Relaxed surfaces of Ba2HfS4 (I4/mmm)

Miller indices refer to the conventional cell with roughly a = 4.8 Å, c = 15.8 Å. A slab's termination, or an adsorbate's site, needn't be the most stable one. Unless it was free, the lattice is the bulk crystal's, which may come from another functional.

A (001) slab (4 Ba, 2 Hf and 8 S atoms), relaxed in r2SCAN+rVV10:
14
Lattice="4.9241 0 0 0 4.9241 0 0 0 28.7837" pbc="T T F"
S 0 0 7.873
Ba 2.462 2.462 8.288
Hf 0 0 10.389
S 2.462 0 10.451
S 0 2.462 10.451
Ba 2.462 2.462 12.728
S 0 0 12.997
S 2.462 2.462 15.787
Ba 0 0 16.056
S 2.462 0 18.333
S 0 2.462 18.333
Hf 2.462 2.462 18.395
Ba 0 0 20.496
S 2.462 2.462 20.91

A (110) slab (8 Ba, 4 Hf and 16 S atoms), relaxed in r2SCAN+rVV10:
28
Lattice="6.9637 0 0 -3.4819 7.8677 0 0 0 29.7274" pbc="T T F"
S 2.149 0 8.151
Hf 0.305 0 9.619
S -0.187 2.455 9.702
S 3.295 5.413 9.702
Ba 3.402 2.327 9.859
Ba -0.08 5.54 9.859
S 5.069 0 11.167
S 1.592 0 11.608
Hf 3.604 0 13.092
Ba -0.034 2.234 13.149
S 3.453 2.564 13.144
S -0.029 5.304 13.144
Ba 3.448 5.634 13.149
S 5.348 0 14.773
S 1.866 0 14.955
Hf 0.122 0 16.636
Ba 3.448 2.234 16.578
S -0.029 2.564 16.583
S 3.453 5.304 16.583
Ba -0.034 5.634 16.578
S 5.074 0 18.119
S 1.587 0 18.561
Ba -0.08 2.327 19.869
Ba 3.402 5.54 19.869
S 3.295 2.455 20.026
S -0.187 5.413 20.026
Hf 3.787 0 20.108
S 5.631 0 21.576

A (213) slab (24 Ba, 12 Hf and 48 S atoms), relaxed in r2SCAN+rVV10:
84
Lattice="11.0106 0 0 -2.2021 17.066 0 0 0 28.0326" pbc="T T F"
S 8.028 1.41 7.502
S 7.028 9.543 7.492
S 9.03 14.499 8.467
S 0.883 0.982 8.799
Ba 0.708 15.491 8.888
S -0.12 9.11 9.002
Ba 8.935 11.692 9.016
Hf 6.557 0.748 9.148
Ba 2.245 7.071 9.225
Hf 5.562 9.25 9.225
Ba 9.878 3.197 9.265
S 4.338 1.669 9.37
S 3.299 10.085 9.382
S 4.304 15.561 9.898
S 5.424 7.046 10.136
S 1.912 4.258 10.164
S 1.095 12.68 10.207
Ba 7.759 16.166 10.508
Hf 2.132 1.758 10.647
Hf 1.105 10.286 10.738
S 6.602 10.482 10.943
S 7.604 1.812 10.984
Ba 8.829 7.9 11.072
Ba 4.294 12.789 11.248
Ba 5.418 4.203 11.286
S 0.168 16.51 11.824
S 8.828 4.925 11.917
S -0.002 2.023 12.041
S 1.325 7.946 12.014
S -1.04 10.681 12.049
S 7.704 13.546 12.212
Ba 5.457 0.075 12.876
S 3.294 2.574 12.859
S 2.287 11.003 12.942
Ba 4.429 8.637 13.001
Hf 8.868 2.533 13.079
Hf 7.799 11.235 13.091
Ba -0.012 13.625 13.135
Ba 1.03 5.018 13.159
S 7.665 8.737 13.911
S 8.715 0.221 14.034
S 6.594 3.026 13.986
S 5.518 11.474 14.047
S 3.396 14.279 13.999
S 4.446 5.763 14.122
Ba 1.113 0.875 14.898
Hf 4.312 3.265 14.941
Ba 0.071 9.482 14.873
Ba 7.682 5.864 15.031
Hf 3.243 11.967 14.953
S 9.824 3.497 15.091
S 8.817 11.927 15.174
Ba 6.655 14.425 15.157
S 4.408 0.954 15.82
S 2.141 3.819 15.984
S -0.224 6.554 16.018
S 1.103 12.477 15.992
S 3.284 9.575 16.115
S -1.269 15.056 16.209
Ba 6.694 10.297 16.747
Ba 7.818 1.711 16.785
Ba 3.283 6.6 16.961
S 4.508 12.688 17.049
S 5.51 4.019 17.09
Hf -0.004 4.214 17.294
Hf -1.031 12.743 17.386
Ba 2.15 15.4 17.525
S 0.006 1.82 17.825
S 6.687 7.454 17.897
S -0.811 10.242 17.869
S 5.606 16.005 18.135
S 8.813 4.416 18.651
S 7.774 12.831 18.662
Hf 6.549 5.25 18.808
Ba 9.867 7.429 18.807
Ba 2.234 11.303 18.767
Hf 5.555 13.752 18.884
Ba 3.177 2.808 19.017
S 1.221 5.391 19.031
Ba -1.809 16.075 19.145
S 0.218 13.518 19.234
S 3.082 0.001 19.566
S 5.084 4.957 20.54
S 4.083 13.09 20.531

A (100) slab (10 Ba, 5 Hf and 20 S atoms), relaxed in r2SCAN+rVV10:
35
Lattice="4.9241 0 0 0 15.7354 0 0 0 25.6482" pbc="T T F"
S 2.462 0 7.605
S 2.462 7.868 7.766
Hf 0 0 7.997
S 0 2.53 8.157
S 0 13.206 8.157
Ba 0 5.552 8.263
Ba 0 10.183 8.263
Ba 2.462 2.195 10.303
Hf 2.462 7.868 10.259
Ba 2.462 13.541 10.303
S 0 0 10.372
S 2.462 5.311 10.353
S 0 7.868 10.425
S 2.462 10.425 10.353
Hf 0 0 12.824
S 2.462 0 12.824
S 0 2.565 12.824
Ba 0 5.636 12.824
S 2.462 7.868 12.824
Ba 0 10.1 12.824
S 0 13.17 12.824
S 0 7.868 15.223
S 0 0 15.276
Ba 2.462 2.195 15.345
S 2.462 5.311 15.295
S 2.462 10.425 15.295
Ba 2.462 13.541 15.345
Hf 2.462 7.868 15.389
Ba 0 5.552 17.386
Ba 0 10.183 17.386
S 0 2.53 17.492
S 0 13.206 17.492
Hf 0 0 17.651
S 2.462 7.868 17.883
S 2.462 0 18.043

A (312) slab (14 Ba, 7 Hf and 28 S atoms), relaxed in r2SCAN+rVV10 with the first 19 atoms held:
49
Lattice="8.6037 0 0 2.9674 14.5155 0 0 0 26.555" pbc="T T F"
Hf 2.967 11.175 11.452
Ba 7.831 4.711 11.886
S 5.307 12.083 11.948
S 6.49 1.685 12.215
S 3.672 8.943 12.215
S 2.037 5.802 12.483
Ba 8.117 13.174 12.545
Hf 4.376 6.711 12.979
Ba 0.636 0.247 13.413
S 6.716 7.619 13.476
S 5.081 4.479 13.743
S 10.867 11.736 13.743
S 3.446 1.338 14.01
Ba 9.526 8.71 14.072
Hf 5.786 2.247 14.507
Ba 5.013 10.298 14.941
S 8.125 3.155 15.003
S 6.49 0.014 15.27
S 3.672 7.272 15.27
S 4.679 6.886 7.286
Hf 6.117 5.667 8.603
S 6.314 3.233 8.793
S 3.895 10.591 9.2
Ba 4.935 13.552 9.238
S 8.132 6.729 9.252
Ba 2.461 7.819 9.453
S 4.708 0.253 9.724
Hf 7.007 1.145 9.985
S 0.809 1.897 10.325
Ba 6.432 9.185 10.549
S 10.751 13.387 10.529
S 4.919 5.98 10.651
Ba 3.661 2.996 11.076
S 9.252 10.162 11.151
S 7.849 11.401 15.484
Ba 2.432 4.341 15.558
Hf 10.252 12.298 16.224
Ba 6.365 5.879 16.478
S 3.87 13.508 16.458
Ba 6.815 14.212 16.732
S 5.074 2.697 16.877
S 2.393 10.142 17.019
S 9.228 7.19 17.095
Hf 3.119 7.675 17.535
Ba 7.698 1.255 17.668
S 5.38 8.701 17.829
Ba 8.123 9.891 18.178
S 3.619 5.544 18.345
S 9.24 13.045 18.366

A (211) slab (20 Ba, 10 Hf and 40 S atoms), relaxed in r2SCAN+rVV10 with the first 24 atoms held:
70
Lattice="11.0106 0 0 -4.4042 15.8888 0 0 0 26.7043" pbc="T T F"
S -1.101 5.716 11.526
S 2.202 13.661 11.526
Ba 9.91 2.673 11.952
Ba 2.202 10.617 11.952
S 4.404 0.458 12.262
S 7.707 8.402 12.262
Ba 2.202 6.187 12.572
Ba 5.505 14.132 12.572
S 2.202 3.144 12.998
S 5.505 11.088 12.998
Hf 2.202 0.61 13.352
S 7.707 0.61 13.352
S 0 8.555 13.352
Hf 5.505 8.555 13.352
S 5.505 6.021 13.707
S -2.202 13.966 13.707
Ba 5.505 2.978 14.133
Ba -2.202 10.922 14.133
S 0 0.763 14.443
S 3.303 8.707 14.443
Ba 8.808 6.492 14.753
Ba 1.101 14.437 14.753
S 8.808 3.449 15.179
S 1.101 11.393 15.179
S -2.227 15.705 7.86
S 3.895 10.252 8.255
S 3.333 5.763 8.497
Ba 0.014 5.621 8.616
Ba 3.382 13.538 8.681
S 1.073 15.74 8.926
S 0.211 2.651 8.974
S 8.645 7.823 8.97
Hf 0.208 0.136 9.056
Hf 3.273 8.088 9.056
S 6.381 13.484 9.429
Ba 3.379 2.255 9.613
S 8.807 0.328 9.899
S 1.103 8.273 9.929
Ba 6.712 10.437 9.922
Ba -1.107 13.953 10.396
Ba 6.769 5.876 10.638
S -1.204 10.866 10.924
Hf 6.615 0.415 10.975
S 6.384 2.922 10.992
S 4.51 8.13 11.058
Hf -1.183 8.387 11.05
S 1.095 0.257 11.248
S 6.613 8.908 15.456
S 3.197 1.035 15.646
Hf 8.891 0.778 15.654
S 1.324 6.243 15.713
Hf 1.093 8.751 15.73
S 4.507 14.188 15.78
Ba 0.938 3.29 16.066
Ba 4.41 11.101 16.308
S 6.604 0.892 16.775
S -1.1 8.837 16.805
Ba -3.409 14.617 16.782
Ba 4.329 6.91 17.092
S -3.078 11.57 17.275
Hf 4.435 1.077 17.649
Hf 7.499 9.029 17.648
S 10.073 1.342 17.735
S 7.497 6.514 17.73
S 2.23 9.314 17.778
Ba -0.078 11.516 18.024
Ba 7.693 3.544 18.088
S 4.374 3.402 18.207
S -0.592 14.802 18.45
S 5.531 9.349 18.845

A (112) slab (8 Ba, 4 Hf and 16 S atoms), relaxed in r2SCAN+rVV10:
28
Lattice="6.9637 0 0 0 8.6037 0 0 0 28.536" pbc="T T F"
S 4.716 0.683 8.156
S 0.289 6.544 8.447
Ba 3.475 6.538 8.787
Hf 6.637 0.076 9.427
S 0.234 2.278 10.492
Ba 3.519 1.979 10.722
S 1.84 7.995 10.975
S 5.35 7.832 11.252
S 3.572 4.887 11.603
Ba 0.083 5.156 11.634
Hf 3.386 7.225 12.685
Ba 0.053 0.621 13.551
S 3.531 0.927 13.787
S 1.617 6.495 14.159
S 5.099 6.486 14.377
S 0.049 3.45 14.749
Ba 3.535 3.755 14.985
Hf 6.868 5.755 15.851
Ba 3.564 7.824 16.902
S 0.09 8.093 16.933
S 1.869 5.148 17.284
S 5.322 4.985 17.561
Ba 0.037 2.397 17.814
S 3.716 2.099 18.044
Hf 3.155 4.3 19.109
Ba 6.957 6.442 19.749
S 3.771 6.436 20.089
S 1.234 3.693 20.38

A (101) slab (12 Ba, 6 Hf and 24 S atoms), relaxed in r2SCAN+rVV10 with the first 16 atoms held:
42
Lattice="8.6037 0 0 2.8182 9.4364 0 0 0 29.8981" pbc="T T F"
S 7.899 0.21 12.599
S 9.308 4.929 12.599
Ba 2.045 1.959 13.267
Ba 3.454 6.677 13.267
S 4.855 1.119 14.185
S 6.265 5.838 14.185
Hf 7.195 0.421 14.949
S 7.899 2.78 14.949
Hf 8.604 5.139 14.949
S 9.308 7.498 14.949
S 2.339 4.44 15.713
S 3.748 9.159 15.713
Ba 5.149 3.601 16.631
Ba 6.559 8.319 16.631
S 6.49 0.631 17.299
S 7.899 5.349 17.299
S 3.724 9.146 7.857
Ba 3.28 1.34 8.977
Ba 4.84 6.507 9.007
S 7.593 5.473 9.637
S 6.106 0.701 9.712
Hf 8.444 0.037 9.987
S 9.259 2.402 10.192
S 10.691 7.049 10.223
Hf 9.799 4.782 10.323
S 3.68 4.022 10.576
S 5.107 8.763 11.155
Ba 6.523 3.111 11.874
Ba 7.99 7.955 11.978
Ba 10.627 7.041 17.92
Ba 9.276 2.449 18.024
S 4.906 6.233 18.743
S 3.515 1.537 19.322
Hf 6 0.778 19.575
S 6.54 3.158 19.706
S 7.925 7.947 19.675
Hf 7.354 5.523 19.911
S 9.692 4.859 20.186
S 8.206 0.087 20.262
Ba 3.914 4.22 20.921
Ba 5.173 8.489 20.891
S 6.288 5.85 22.041

A (301) slab (28 Ba, 14 Hf and 56 S atoms), relaxed in r2SCAN+rVV10 with the first 36 atoms held:
98
Lattice="9.8482 0 0 -2.462 23.7312 0 0 0 27.2275" pbc="T T F"
S 0 13.106 11.716
S 4.924 13.106 11.716
Hf 0 15.651 11.981
S 2.462 15.651 11.981
Hf 4.924 15.651 11.981
S 7.386 15.651 11.981
S 0 18.195 12.247
S 4.924 18.195 12.247
Ba 0 21.251 12.565
Ba 4.924 21.251 12.565
S 2.462 23.476 12.798
S 7.386 23.476 12.798
Ba 2.462 1.969 13.03
Ba 7.386 1.969 13.03
S 2.462 5.026 13.348
S 7.386 5.026 13.348
S 0 7.57 13.614
Hf 2.462 7.57 13.614
S 4.924 7.57 13.614
Hf 7.386 7.57 13.614
S 2.462 10.114 13.879
S 7.386 10.114 13.879
Ba 2.462 13.171 14.198
Ba 7.386 13.171 14.198
S 0 15.395 14.43
S 4.924 15.395 14.43
Ba 2.462 17.62 14.662
Ba 7.386 17.62 14.662
S 2.462 20.676 14.981
S 7.386 20.676 14.981
S 0 23.22 15.246
Hf 2.462 23.22 15.246
S 4.924 23.22 15.246
Hf 7.386 23.22 15.246
S 0 2.033 15.512
S 4.924 2.033 15.512
S 0.001 0.529 7.833
S 4.924 8.102 8.428
S 0 8.171 8.422
Ba 2.22 2.57 8.614
Ba 7.629 2.57 8.613
S 2.413 5.573 8.716
S 7.433 5.574 8.715
Hf 2.455 8.091 8.818
Hf 7.394 8.092 8.818
S 2.474 10.587 9.251
S 7.373 10.588 9.251
S 4.92 15.914 9.425
S 0.004 15.912 9.453
Ba 2.479 13.571 9.647
Ba 7.369 13.575 9.646
Ba 2.477 18.053 10.071
Ba 7.371 18.076 10.073
Hf 7.386 23.527 10.118
S 4.925 2.392 10.24
S 2.459 21.093 10.283
S 7.389 21.074 10.348
S 0.037 23.688 10.292
S 4.887 23.685 10.289
Hf 2.462 23.523 10.451
S 0 2.516 10.807
Ba 4.924 5.612 10.797
Ba 0 5.645 10.942
S 2.473 7.828 11.178
S 7.375 7.828 11.178
Ba 0 10.01 11.334
Ba 4.924 10.015 11.339
Ba 0 5.124 15.889
Ba 4.924 5.13 15.893
S 2.451 7.312 16.049
S 7.397 7.311 16.049
Ba 4.924 9.495 16.285
Ba 0 9.527 16.43
S 4.925 12.623 16.421
Hf 0 15.348 16.777
S 2.425 15.183 16.936
S 7.424 15.186 16.938
S 0.003 17.778 16.945
S 4.921 17.797 16.88
S -0.001 12.747 16.988
Hf 4.924 15.343 17.11
Ba -0.015 20.818 17.157
Ba 4.939 20.794 17.154
Ba 2.446 1.568 17.581
Ba 7.403 1.565 17.581
S 2.458 22.959 17.774
S 7.391 22.957 17.803
S 2.45 4.553 17.977
S 7.399 4.552 17.977
Hf 2.47 7.049 18.41
Hf 7.379 7.048 18.41
S 2.511 9.566 18.512
S 7.339 9.566 18.512
Ba 2.704 12.57 18.614
Ba 7.144 12.57 18.614
S 0 7.038 18.8
S 4.924 6.969 18.806
S 4.923 14.61 19.395

A (310) slab (14 Ba, 7 Hf and 28 S atoms), relaxed in r2SCAN+rVV10 with the first 19 atoms held:
49
Lattice="11.0688 0 0 0.116 11.0682 0 0 0 26.6999" pbc="T T F"
Ba 7.288 0.64 11.793
Ba 10.468 3.787 11.793
S 1.584 5.948 11.793
Hf 3.402 7.748 11.793
S 5.22 9.547 11.793
S 10.521 0.553 12.571
S 5.045 6.087 12.571
Ba 2.685 0.466 13.35
S 4.869 2.628 13.35
Hf 6.688 4.427 13.35
S 8.506 6.227 13.35
Ba 10.69 8.388 13.35
S 8.331 2.767 14.129
S 2.854 8.301 14.129
Hf 9.973 1.107 14.907
S 0.723 2.906 14.907
Ba 2.907 5.068 14.907
Ba 6.087 8.214 14.907
S 8.271 10.376 14.907
S 0.954 10.221 7.95
S 5.677 2.259 8.333
S 8.866 5.416 8.333
Hf 7.785 3.319 8.774
Ba 0.52 7.386 9.032
Ba 3.794 10.625 9.032
S 9.388 1.698 9.345
S 3.922 7.222 9.391
Hf 0.138 11.046 10.04
S 1.848 1.762 10.415
Ba 3.942 4.008 10.425
Ba 7.136 7.169 10.425
S 9.403 9.239 10.415
S 7.182 3.927 10.975
S 1.73 9.437 11.186
S 6.089 5.033 15.595
S 0.693 10.485 15.748
Hf 2.415 8.745 16.401
Ba 6.195 1.866 16.526
Ba 9.254 4.893 16.526
S 0.394 7.223 16.487
S 3.958 10.75 16.487
S 9.504 1.582 17.332
Ba 1.661 1.708 17.548
Ba 9.459 9.426 17.548
S 3.87 7.274 17.556
S 3.803 3.768 17.663
S 7.378 7.305 17.663
Hf 5.673 5.453 17.917
S 7.191 3.918 18.82

A (217) slab (14 Ba, 7 Hf and 28 S atoms), relaxed in r2SCAN+rVV10 with the first 18 atoms held:
49
Lattice="11.0106 0 0 1.1011 11.0139 0 0 0 28.8186" pbc="T T F"
S 9.91 6.224 12.619
Hf 3.303 2.855 12.836
S 8.808 2.855 12.836
S 8.808 10.501 13.053
Ba 11.011 0.487 13.615
S 1.101 3.626 13.623
Ba 2.202 6.765 13.631
S 5.505 7.765 14.192
S 4.404 4.396 14.409
Hf 9.91 4.396 14.409
S 3.303 1.028 14.626
Ba 6.606 2.028 15.188
S 7.707 5.167 15.196
Ba 8.808 8.306 15.204
S 1.101 9.306 15.765
Hf 5.505 5.937 15.982
S 11.011 5.937 15.982
S 9.91 2.569 16.199
S 1.386 1.82 8.242
Ba 4.415 1.967 9.033
S 4.424 9.867 9.034
S 7.502 3.321 9.604
S 7.683 10.633 9.699
Hf 2.434 10.896 9.684
S 9.948 0.598 10.353
Ba 11.037 3.53 10.439
Ba 10.001 8.774 10.83
Hf 7.688 1.313 10.972
S 3.331 4.6 11.087
S 2.215 1.211 11.46
S 1.948 9.071 11.591
Ba 6.54 5.006 11.983
Ba 5.527 10.042 11.978
S 5.539 2.012 12.192
Ba 4.255 9.665 16.439
Ba 2.244 3.674 16.627
S 3.274 6.707 16.685
S 6.581 7.63 17.531
S 6.803 0.059 17.688
Hf 1.169 7.415 17.806
S 5.62 4.331 17.902
Ba 9.978 0.022 17.994
Ba 8.882 5.028 18.085
S 9.918 8.124 18.807
S 2.409 9.126 19.049
Hf 7.712 9.081 18.992
S 1.297 5.423 19.187
Ba 4.361 6.717 19.707
S 6.435 8.8 20.897

A (217) slab (22 Ba, 11 Hf and 44 S atoms), relaxed in r2SCAN+rVV10 with the first 18 atoms held:
77
Lattice="11.0106 0 0 1.1011 11.0139 0 0 0 35.1109" pbc="T T F"
S 1.101 9.306 15.765
Hf 5.505 5.937 15.982
S 11.011 5.937 15.982
S 9.91 2.569 16.199
Ba 2.202 3.569 16.761
S 3.303 6.708 16.769
Ba 4.404 9.847 16.777
S 7.707 10.847 17.338
Hf 1.101 7.478 17.555
S 6.606 7.478 17.555
S 5.505 4.11 17.772
Ba 9.91 0.374 18.35
Ba 8.808 5.11 18.334
S 9.91 8.249 18.342
S 2.202 1.374 18.912
S 2.202 9.02 19.129
Hf 7.707 9.02 19.129
S 1.101 5.651 19.346
S 1.428 1.814 8.287
Ba 4.433 1.957 9.05
S 4.455 9.86 9.12
S 7.483 3.334 9.613
S 7.665 10.627 9.74
Hf 2.46 10.889 9.738
S 9.941 0.61 10.309
Ba 11.075 3.525 10.448
Ba 9.943 8.794 10.808
Hf 7.701 1.325 10.958
S 3.327 4.596 11.082
S 1.874 9.048 11.529
S 2.201 1.178 11.57
Ba 6.562 5.046 12.041
Ba 5.554 10.072 12.093
S 5.542 2.021 12.179
S 9.785 6.262 12.6
S 8.822 2.823 12.805
Hf 3.349 2.882 12.843
S 8.867 10.538 13.138
Ba 2.205 6.764 13.5
Ba 10.902 0.481 13.586
S 1.117 3.683 13.656
S 5.528 7.799 14.236
Hf 9.89 4.362 14.323
S 4.417 4.436 14.447
S 3.353 1.155 14.871
Ba 6.647 1.988 15.114
Ba 8.822 8.268 15.134
S 7.718 5.156 15.258
Ba 5.462 1.884 19.796
Ba 4.378 6.582 19.786
S 5.512 9.785 20.005
S 8.916 2.939 20.552
Hf 3.316 10.603 20.659
S 8.822 10.559 20.706
S 7.713 7.251 21.043
Ba 1.107 3.383 21.333
Ba 11 8.162 21.41
S 10.997 0.244 21.521
S 4.185 4.422 22.057
Hf 8.772 1.012 22.291
S 3.22 1.189 22.317
S 3.365 8.764 22.654
Ba 7.689 4.817 22.812
S 6.551 1.927 22.9
Ba 6.622 9.879 23
S 11.12 6.079 23.768
S 9.981 2.594 23.873
Hf 4.437 2.641 24.08
S 9.866 10.421 24.176
Ba 3.31 6.2 24.293
Ba 1.217 0.2 24.416
Hf 11.009 4.2 25.238
S 2.243 3.315 25.295
S 5.726 4.346 25.277
S 4.606 0.642 25.475
Ba 7.619 1.89 25.973
S 9.597 4.109 27.066

A (111) slab (14 Ba, 7 Hf and 28 S atoms), relaxed in r2SCAN+rVV10 with the first 21 atoms held:
49
Lattice="6.9637 0 0 -3.4819 16.116 0 0 0 29.3985" pbc="T T F"
S 0 12.866 12.447
Ba 3.482 13.18 12.516
S 1.741 7.306 12.999
S 5.223 7.306 12.999
Hf 0 15.364 12.999
Ba 0 1.431 13.483
S 3.482 1.745 13.552
S 0 4.432 14.147
Ba 3.482 4.746 14.216
Hf 0 6.93 14.699
S -1.741 14.988 14.699
S 1.741 14.988 14.699
Ba 3.482 9.113 15.182
S 0 9.427 15.252
S 3.482 12.114 15.846
Ba 0 12.428 15.916
S 1.741 6.554 16.399
S 5.223 6.554 16.399
Hf 3.482 14.612 16.399
Ba 3.482 0.679 16.882
S 0 0.993 16.952
S 4.738 0.414 8.166
S 3.797 13.916 8.948
Ba -0.032 13.974 9.321
Hf 6.667 0.069 9.515
S 1.311 8.092 9.752
S 0.198 2.454 10.199
Ba 3.506 2.271 10.33
S 3.712 5.368 10.698
Ba -0.011 5.443 10.969
Hf 3.168 7.754 11.174
S -1.614 15.826 11.204
S 1.887 15.678 11.448
S 3.692 10.105 11.82
Ba -0.055 9.813 12.048
Ba -0.052 4.046 17.35
S 3.696 3.754 17.581
S -1.594 14.297 17.95
Hf 3.17 6.105 18.224
S 1.868 14.149 18.195
Ba -0.01 8.416 18.43
S 3.713 8.491 18.703
Ba 3.509 11.587 19.067
S 0.199 11.405 19.199
S 1.313 5.766 19.647
Hf -0.295 13.79 19.883
Ba 3.451 16.001 20.077
S 0.315 16.059 20.451
S -2.225 13.445 21.231
